Relaxed structures: amorphous Ge28Sb9Te63

A learned potential made each cell by melting and quenching, and DFT then relaxed it at 0 K.

A cell of the glass, with its volume free (Ge28Sb8Te62), relaxed in r2SCAN+rVV10:
98
Lattice="14.8329 0 0 0 14.8329 0 0 0 14.8329" pbc="T T T"
Te 1.828 13.734 0.008
Ge 4.882 2.282 0.342
Ge 10.091 10.458 0.327
Te 9.236 13.077 0.255
Ge 1.349 8.097 0.627
Ge 14.815 0.655 0.661
Te 12.465 14.529 1.233
Te 6.092 4.344 1.339
Sb 9.871 3.636 1.502
Te 2.634 10.145 1.607
Ge 12.836 8.596 1.757
Te 1.196 2.502 2.24
Te 12.51 11.135 2.186
Ge 3.64 1.343 2.284
Te 8.6 1.207 2.369
Te 3.038 13.633 2.502
Sb 5.849 10.41 2.588
Te 10.886 7.106 2.665
Te 0.036 7.258 2.818
Te 12.295 3.583 3.001
Te 8.593 9.882 3.295
Ge 6.919 2.946 3.43
Te 2.85 5.492 3.582
Te 6.146 13.034 3.695
Sb 11.659 0.999 3.985
Te 5.322 6.358 4.321
Ge 1.781 8.755 4.434
Te 4.789 1.887 4.567
Te 0.747 11.199 4.782
Ge 1.367 1.652 4.942
Te 14.162 14.698 4.92
Ge 8.085 11.821 4.977
Te 8.401 4.329 5.136
Sb 12.47 7.256 5.093
Te 10.331 13.102 5.22
Te 4.582 9.386 5.4
Te 11.627 9.897 5.703
Ge 1.828 5.413 6.008
Te 14.799 3.624 6.143
Ge 2.906 11.241 6.331
Te 7.915 8.056 6.569
Te 7.537 0.421 6.812
Te 0.694 7.674 6.784
Te 11.352 1.762 6.99
Te 4.2 13.431 7.037
Te 6.834 10.623 7.131
Te 11.024 6.04 7.219
Sb 6.9 3.165 7.28
Ge 13.915 10.346 7.34
Te 4.015 5.466 7.512
Ge 13.705 0.467 7.601
Ge 9.991 14.363 7.67
Ge 10.406 8.761 8.02
Te 12.801 12.721 8.416
Ge 13.426 6.516 8.613
Te 1.988 10.444 8.712
Sb 6.736 6.649 9.023
Ge 3.182 12.669 9.345
Ge 6.737 14.26 9.338
Te 8.58 3.716 9.409
Te 9.065 11.28 9.379
Te 1.479 14.638 9.532
Te 12.854 8.913 9.57
Te 4.995 1.549 9.865
Ge 2.929 5.404 9.913
Te 5.403 9.085 9.925
Te 1.385 3.372 10.453
Ge 14.341 13.225 10.532
Te 12.402 4.747 10.689
Te 8.985 7.363 10.679
Te 8.858 0.621 10.758
Te 1.304 7.313 10.838
Ge 7.717 9.716 11.02
Te 4.942 12.373 11.261
Te 5.141 5.308 11.36
Ge 6.969 2.571 11.528
Ge 14.796 5.193 11.687
Te 0.639 11.304 11.796
Te 12.7 14.72 11.953
Te 9.389 12.943 12.2
Sb 3.808 0.297 12.276
Ge 4.191 7.691 12.605
Te 11.506 10.547 12.783
Ge 8.083 5.825 12.866
Te 14.697 1.498 12.962
Ge 11.808 4.689 13.29
Te 3.091 2.942 13.457
Ge 7.99 9.892 13.548
Te 10.47 2.492 13.819
Te 3.666 10.753 13.824
Te 6.187 0.45 13.872
Te 13.906 8.753 14.038
Te 10.316 6.628 14.143
Te 6.582 7.726 14.154
Te 14.257 5.036 14.284
Sb 13.67 11.668 14.3
Te 2.764 6.148 14.585
Te 6.317 11.678 14.647

A cell of the glass, with its volume free (Ge28Sb10Te64), relaxed in r2SCAN+rVV10:
102
Lattice="15.0928 0 0 0 15.0928 0 0 0 15.0928" pbc="T T T"
Te 1.154 4.385 0.195
Te 5.591 11.03 0.176
Te 12.707 0.402 0.466
Te 9.422 12.864 0.579
Ge 2.351 13.56 0.699
Te 12.265 3.277 1.143
Te 4.871 6.691 1.236
Sb 14.3 11.106 1.298
Ge 6.998 14.219 1.334
Te 9.033 5.324 1.625
Te 8.487 1.416 1.784
Ge 10.532 14.934 1.84
Te 4.013 0.118 2.009
Ge 2.552 5.678 2.067
Te 7.766 9.158 2.395
Sb 10.264 7.868 2.485
Te 4.012 10.795 2.524
Ge 6.662 5.406 2.736
Te 0.86 7.552 2.725
Ge 8.993 11.404 2.748
Te 0.878 1.836 2.837
Te 0.317 13.194 2.84
Ge 13.573 2.687 3.24
Te 5.465 3.103 3.225
Te 11.407 10.768 3.348
Ge 3.347 4.428 4.106
Te 7.681 13.11 4.231
Te 11.413 14.136 4.213
Ge 5.289 12.021 4.483
Te 13.762 4.968 4.619
Ge 14.784 11.044 4.608
Ge 12.158 1.455 4.835
Te 4.109 14.475 4.833
Ge 9.801 6.9 4.975
Te 10.011 2.856 5.173
Te 7.353 6.096 5.178
Ge 1.789 7.879 5.178
Te 4.059 6.63 5.419
Te 2.16 10.464 5.438
Sb 0.984 0.607 5.596
Ge 11.308 5.038 5.678
Te 13.114 8.668 5.887
Te 2.267 3.151 6.21
Sb 11.443 10.846 6.505
Te 6.785 2.102 6.595
Te 8.186 10.382 6.553
Te 13.722 12.62 6.596
Te 5.372 10.426 6.656
Te 13.605 1.406 7.027
Ge 14.56 4.19 7.165
Te 9.505 8.058 7.334
Te 0.781 6.844 7.434
Te 4.192 14.154 7.846
Te 8.301 13.476 8.144
Te 12.046 5.301 8.195
Te 1.481 13.916 8.253
Sb 4.518 1.896 8.374
Ge 13.471 7.722 8.366
Ge 7.991 0.96 8.549
Te 10.397 1.807 9.154
Te 2.86 9.639 9.207
Sb 11.067 13.84 9.423
Te 11.364 10.795 9.519
Te 3.726 5.377 9.605
Sb 14.155 11.312 9.565
Te 6.543 7.912 9.815
Te 6.562 12.082 10.079
Te 1.693 1.559 10.232
Te 6.299 1.25 10.564
Te 8.335 4.739 10.635
Ge 2.192 7.451 10.58
Te 13.845 13.909 10.712
Ge 4.935 9.855 10.843
Ge 2.242 3.949 11.191
Te 11.047 7.229 11.18
Te 15.09 5.442 11.433
Ge 9.092 2.222 11.562
Te 13.762 2.738 11.716
Sb 8.944 9.123 11.769
Te 3.092 12.864 11.763
Ge 5.928 4.055 11.974
Ge 5.693 6.632 11.976
Te 14.628 9.633 12.006
Te 10.167 13.902 12.09
Ge 3.094 0.474 12.393
Sb 7.777 12.445 12.599
Te 3.69 8.237 12.763
Te 11.324 2.958 13.001
Ge 12.474 8.532 12.991
Ge 0.254 12.745 12.967
Sb 9.347 5.42 13.318
Te 3.542 3.81 13.473
Te 7.458 7.708 13.731
Te 6.296 14.691 13.706
Ge 0.657 6.716 13.867
Te 7.367 3.471 14.119
Te 10.59 9.9 14.077
Te 0.961 0.117 14.168
Ge 4.246 13.03 14.157
Te 12.905 12.666 14.522
Te 13.265 6.924 14.855
Te 1.607 11.018 14.864

A cell of the glass, with its volume free (Ge28Sb8Te62), relaxed in r2SCAN+rVV10:
98
Lattice="14.8039 0 0 0 14.8039 0 0 0 14.8039" pbc="T T T"
Sb 8.642 2.506 0.117
Te 5.713 5.058 0.113
Ge 10.327 13.207 0.069
Te 13.837 2.458 0.159
Te 2.536 8.651 0.411
Te 12.469 11.739 0.365
Ge 1.144 6.413 0.473
Te 13.41 6.995 0.829
Ge 3.722 11.715 1.035
Te 8.382 11.739 1.139
Te 3.149 1.214 1.244
Te 10.599 4.46 1.233
Te 10.54 0.688 1.297
Sb 8.525 6.454 1.709
Ge 1.036 2.61 1.789
Te 1.172 12.198 1.944
Te 6.321 8.856 2.019
Ge 7.275 14.176 2.103
Te 1.982 4.997 2.543
Te 10.541 8.289 2.603
Ge 1.548 9.744 2.611
Ge 4.194 7.409 2.888
Te 4.952 13.085 3.012
Te 7.038 2.525 3.114
Ge 4.55 3.607 3.535
Te 14.415 8.349 3.638
Ge 9.484 11.689 3.61
Sb 12.484 4.464 3.665
Ge 2.435 14.674 3.674
Te 0.098 1.591 4.003
Te 13.153 13.73 4.022
Te 11.969 11.145 4.307
Te 3.384 9.504 4.497
Ge 11.085 6.632 4.585
Te 8.908 13.991 4.814
Te 10.991 2.417 4.92
Te 5.184 5.791 4.926
Te 7.911 10.091 4.933
Ge 8.579 3.406 5.12
Te 8.59 6.023 5.099
Ge 6.06 0.632 5.412
Te 3.559 1.839 5.446
Sb 1.517 7.22 5.481
Te 14.356 4.801 5.996
Ge 14.636 11.089 6.093
Te 1.664 13.065 6.244
Ge 7.67 12.25 6.388
Sb 11.898 13.854 6.601
Te 11.86 8.088 6.683
Te 5.268 13.13 6.89
Te 7.009 2.63 7.117
Te 5.426 9.114 7.191
Te 13.658 1.22 7.543
Te 3.282 4.953 7.478
Te 0.855 8.97 7.706
Ge 12.78 5.862 7.782
Te 3.055 0.921 8.302
Te 13.28 11.934 8.279
Te 10.712 4.416 8.47
Ge 0.635 13.971 8.563
Te 8.785 11.751 8.668
Ge 3.316 9.446 8.805
Te 7.577 8.746 8.919
Te 9.926 0.231 8.992
Te 1.647 3.253 9.004
Te 7.222 5.91 9.033
Ge 11.754 2.095 9.25
Ge 6.025 12.122 9.438
Ge 4.659 5.765 9.582
Ge 7.903 1.872 9.763
Te 14.449 5.963 9.786
Te 2.972 11.812 9.898
Te 11.138 8.399 10.104
Te 6.033 14.665 10.494
Te 3.704 7.894 10.895
Te 4.885 3.593 11.102
Ge 13.083 7.427 11.515
Te 10.589 10.785 11.514
Te 14.146 13.443 11.699
Te 12.212 1.861 11.767
Te 1.612 1.524 11.951
Te 9.362 3.415 12.218
Te 14.658 9.4 12.158
Sb 7.069 5.224 12.299
Ge 3.655 10.813 12.345
Te 6.433 11.015 12.441
Te 9.869 13.81 12.368
Ge 14.363 3.526 12.459
Ge 7.232 13.54 12.536
Ge 12.944 11.318 12.606
Te 1.882 5.522 12.973
Te 12.188 5.829 13.396
Ge 3.392 3.273 13.473
Te 3.42 13.24 13.59
Te 8.698 7.609 13.832
Sb 0.753 14.499 13.964
Sb 5.897 7.894 14.218
Te 6.456 0.371 14.422

A cell of the glass, with its volume free (Ge28Sb10Te64), relaxed in r2SCAN+rVV10:
102
Lattice="15.0187 0 0 0 15.0187 0 0 0 15.0187" pbc="T T T"
Ge 1.982 4.217 0.264
Te 13.012 0.337 0.407
Ge 5.814 5.668 0.634
Ge 1.554 8.001 0.564
Te 2.264 14.46 0.649
Te 2.819 10.266 0.93
Sb 12.82 5.486 0.952
Te 6.227 0.374 1.221
Te 13.951 8.168 1.399
Te 6.759 8.144 1.537
Te 0.687 2.431 1.678
Ge 9 4.529 1.66
Te 2.864 6.13 1.847
Te 9.768 2.033 1.874
Sb 12.135 12.576 1.909
Sb 5.111 12.816 1.972
Te 14.959 12.134 2.183
Te 10.639 6.326 2.611
Te 6.738 4.384 2.919
Te 14.364 4.447 3.081
Te 11.107 10.191 3.057
Ge 12.359 1.586 3.225
Te 7.421 12.102 3.495
Ge 5.085 1.019 3.599
Te 3.76 3.205 3.562
Te 11.016 14.25 3.952
Sb 5.713 9.573 4.321
Te 1.866 8.904 4.539
Ge 0.197 10.886 4.486
Te 3.727 13.984 4.451
Te 14.912 0.573 4.672
Te 7.456 0.921 4.912
Ge 12.952 9.801 4.856
Te 4.698 6.834 5.128
Te 13.235 7.276 5.34
Te 8.225 8.842 5.396
Te 11.418 2.986 5.556
Ge 6.427 13.333 5.777
Ge 13.193 13.269 5.857
Sb 2.34 1.835 5.972
Te 8.667 4.908 6.219
Te 1.051 4.39 6.363
Ge 10.146 0.7 6.519
Ge 6.939 6.803 6.469
Te 0.861 12.325 6.608
Ge 0.548 7.821 6.675
Sb 13.74 1.96 6.943
Te 4.99 10.834 6.882
Te 12.062 10.815 7.045
Ge 6.618 1.666 7.315
Te 4.849 3.584 7.264
Te 8.757 12.698 7.339
Ge 3.858 8.336 7.535
Ge 12.516 5.705 7.901
Te 12.241 14.726 7.989
Ge 7.407 10.126 8.11
Sb 14.706 10.048 8.188
Te 5.258 14.766 8.439
Te 8.883 2.154 8.613
Te 9.91 6.232 8.681
Te 1.432 1.226 8.804
Ge 0.773 3.771 8.945
Te 6.124 7.512 8.89
Ge 7.428 13.579 9.412
Te 13.276 3.649 9.718
Te 13.746 7.47 9.658
Te 2.423 9.547 9.779
Te 2.633 12.285 9.827
Sb 4.196 2.914 9.981
Te 2.55 5.232 10.186
Te 10.462 10.343 10.338
Te 14.579 13.012 10.354
Ge 11.26 7.751 10.478
Te 6.347 11.42 10.478
Sb 9.081 0.269 10.82
Te 6.608 4.137 10.919
Te 12.231 13.926 11.787
Ge 11.945 11.407 12.233
Ge 8.319 10.935 12.336
Te 4.911 14.849 12.259
Te 0.676 1.449 12.416
Te 7.272 1.847 12.42
Te 7.753 8.273 12.364
Te 14.277 10.233 12.414
Te 2.95 12.695 12.627
Te 11.402 2.694 12.678
Te 4.926 7.891 12.848
Te 1.714 7.577 13.043
Te 11.511 6.886 13.078
Sb 0.259 13.773 13.053
Te 0.144 5.073 13.589
Te 9.08 14.153 13.873
Ge 13.866 2.512 14.032
Te 4.128 3.372 14.033
Ge 12.758 8.942 14.12
Te 8.271 5.076 14.231
Te 6.341 11.667 14.414
Te 10.791 10.669 14.502
Ge 4.114 0.8 14.559
Ge 10.652 1.075 14.555
Ge 9.126 7.653 14.74
Ge 5.141 9.45 14.954

A cell of the glass, with its volume free (Ge28Sb8Te62), relaxed in r2SCAN+rVV10:
98
Lattice="14.8841 0 0 0 14.8841 0 0 0 14.8841" pbc="T T T"
Te 13.631 13.013 0.139
Te 2.506 4.202 0.219
Sb 7.783 1.982 0.424
Ge 4.068 1.808 0.645
Ge 12.473 8.306 0.614
Te 9.888 7.936 0.972
Te 13.535 5.955 1.118
Te 12.541 2.104 1.158
Te 9.706 12.33 1.542
Te 5.677 13.948 1.535
Ge 0.701 14.614 1.529
Te 2.31 8.597 1.925
Ge 4.078 10.806 2.239
Ge 12.24 12.193 2.242
Te 6.276 3.716 2.355
Sb 3.624 6.164 2.593
Te 13.497 9.884 2.631
Te 1.866 12.479 2.78
Te 7.174 8.71 3.118
Te 2.641 1.802 3.427
Ge 11.735 1.11 3.474
Te 10.37 5.277 3.473
Ge 8.884 10.733 3.536
Te 1.28 4.805 3.709
Te 9.12 1.117 3.868
Ge 8.377 3.67 3.913
Te 14.256 6.887 3.912
Ge 3.644 14.2 4.053
Te 12.756 13.707 4.298
Te 13.134 2.684 4.997
Sb 1.678 8.605 4.996
Ge 4.756 2.986 5.065
Te 10.76 9.556 5.101
Te 4.013 10.824 5.204
Ge 5.714 8.894 5.288
Te 7.896 12.376 5.334
Te 4.365 6.675 5.412
Te 6.019 0.543 5.515
Sb 9.189 6.967 5.472
Te 14.595 10.716 5.473
Sb 1.301 1.987 6.221
Te 7.345 4.418 6.255
Ge 13.341 8.35 6.358
Te 2.025 14.099 6.368
Ge 8.92 10.538 6.819
Te 11.28 5.966 7.124
Ge 7.588 1.939 7.197
Te 0.583 6.897 7.165
Te 10.12 0.988 7.505
Ge 12.098 2.99 7.524
Te 7.142 8.715 7.503
Te 3.51 3.048 7.688
Ge 4.047 0.164 8.019
Te 13.428 13.917 8.327
Te 1.804 10.829 8.411
Te 5.206 12.228 8.459
Te 14.379 1.566 8.722
Te 12.613 9.555 8.798
Te 7.691 13.457 8.908
Te 9.686 11.503 9.104
Te 2.965 6.804 9.162
Ge 0.64 12.895 9.612
Te 6.695 2.027 9.653
Sb 11.531 7.019 9.785
Te 13.956 5.496 9.982
Ge 0.093 9.649 10.024
Te 2.389 14.655 10.3
Sb 9.401 1.378 10.355
Ge 0.858 7.34 10.569
Te 9.99 4.105 10.722
Ge 3.824 12.052 10.828
Te 5.485 9.608 10.99
Te 4.846 5.751 11.137
Te 1.603 3.331 11.207
Ge 7.333 11.542 11.747
Te 14.741 11.594 11.744
Te 8.657 7.469 11.855
Te 13.216 0.846 11.992
Te 5.693 13.731 12.086
Ge 2.823 5.118 12.676
Te 11.095 10.784 12.807
Te 12.787 8.61 12.853
Ge 7.154 5.487 13.016
Ge 10.921 3.172 13.112
Te 1.41 7.306 13.079
Te 12.991 4.977 13.264
Te 5.757 2.341 13.401
Sb 14.862 2.732 13.445
Ge 5.307 9.277 13.574
Ge 9.213 9.174 13.695
Te 9.646 14.452 13.804
Te 2.262 0.082 14.149
Ge 12.096 0.191 14.266
Te 3.247 10.872 14.264
Ge 4.367 13.301 14.32
Te 7.257 10.833 14.45
Te 9.162 4.459 14.762
Te 5.705 6.997 14.811

A cell of the glass, with its volume free (Ge28Sb10Te64), relaxed in r2SCAN+rVV10:
102
Lattice="15.0647 0 0 0 15.0647 0 0 0 15.0647" pbc="T T T"
Te 5.535 2.683 0.091
Te 2.108 11.766 0.082
Ge 8.067 0.961 0.255
Te 9.112 13.378 0.623
Te 13.747 8.081 0.668
Ge 0.826 4.03 0.998
Ge 0.996 9.397 1.121
Te 3.003 5.538 1.325
Te 1.502 1.568 1.541
Sb 8.871 8.467 1.457
Te 6.749 6.55 1.593
Ge 7.094 12.141 1.999
Te 5.096 14.148 2.269
Te 12.768 0.888 2.42
Te 4.669 3.637 2.525
Ge 3.28 12.117 2.559
Te 4.541 9.795 2.729
Te 14.207 4.855 2.822
Te 8.398 1.653 2.889
Te 10.523 6.633 2.947
Ge 12.25 8.573 2.866
Te 14.555 11.995 2.963
Sb 10.168 14.563 3.103
Te 10.991 10.811 3.192
Te 1.808 8.923 3.646
Ge 14.054 14.295 4.072
Ge 6.807 6.7 4.228
Ge 12.149 2.86 4.31
Ge 1.096 3.837 4.508
Ge 1.636 12.078 4.566
Te 8.188 8.854 4.75
Te 7.967 12.65 4.689
Te 14.024 8.287 4.807
Te 1.398 14.801 4.895
Sb 6.102 14.934 4.909
Te 4.358 6.648 5.148
Ge 12.902 10.864 5.251
Te 7.695 4.482 5.357
Sb 6.08 10.605 5.631
Te 10.662 0.916 5.807
Te 14.302 2.372 5.985
Te 3.948 2.421 6.097
Te 12.485 13.861 6.174
Ge 5.313 4.566 6.423
Te 1.085 5.751 6.533
Te 4.397 13.476 6.667
Te 11.705 5.9 6.799
Te 0.083 11.637 7.186
Ge 13.89 4.618 7.324
Te 11.261 9.964 7.29
Ge 0.575 8.965 7.379
Te 3.31 9.071 7.752
Te 7.39 1.541 8.041
Te 8.215 6.983 8.213
Te 9.563 12.876 8.213
Sb 9.749 4.602 8.44
Te 6.723 10.048 8.409
Sb 4.797 0.533 8.606
Te 0.578 0.429 8.699
Ge 13.186 10.764 8.83
Te 11.445 1.478 8.98
Te 5.338 5.047 9.006
Sb 2.585 4.102 9.153
Ge 9.229 0.108 9.376
Te 14.414 8.637 9.734
Te 2.799 11.008 9.691
Te 14.013 4.421 9.914
Ge 4.542 7.638 10.117
Sb 7.989 11.738 10.272
Te 12.601 12.853 10.319
Ge 14.634 1.966 10.523
Te 2.057 6.502 10.648
Te 10.154 9.532 10.706
Te 5.714 13.821 10.667
Ge 8.383 7.404 10.893
Te 1.707 14.224 10.971
Te 10.364 5.494 11.098
Te 12.493 0.936 11.59
Te 3.438 2.722 11.662
Te 4.689 10.411 11.684
Te 7.12 2.918 11.762
Ge 14.664 12.859 11.929
Ge 9.94 2.699 11.984
Te 9.287 14.705 11.984
Ge 1.01 2.216 12.507
Te 0.395 10.477 12.629
Ge 6.772 0.305 12.743
Te 5.437 6.418 12.691
Ge 2.928 5.235 13.073
Ge 13.034 9.238 13.292
Ge 9.715 9.822 13.264
Te 14.892 4.28 13.661
Te 3.243 14.12 13.828
Sb 4.54 8.715 14.076
Te 7.32 10.457 14.078
Sb 7.606 4.448 14.202
Te 10.153 7.394 14.192
Te 1.794 7.73 14.188
Te 13.97 14.158 14.155
Ge 1.132 0.493 14.27
Te 11.629 11.295 14.25
Te 10.047 2.896 14.745
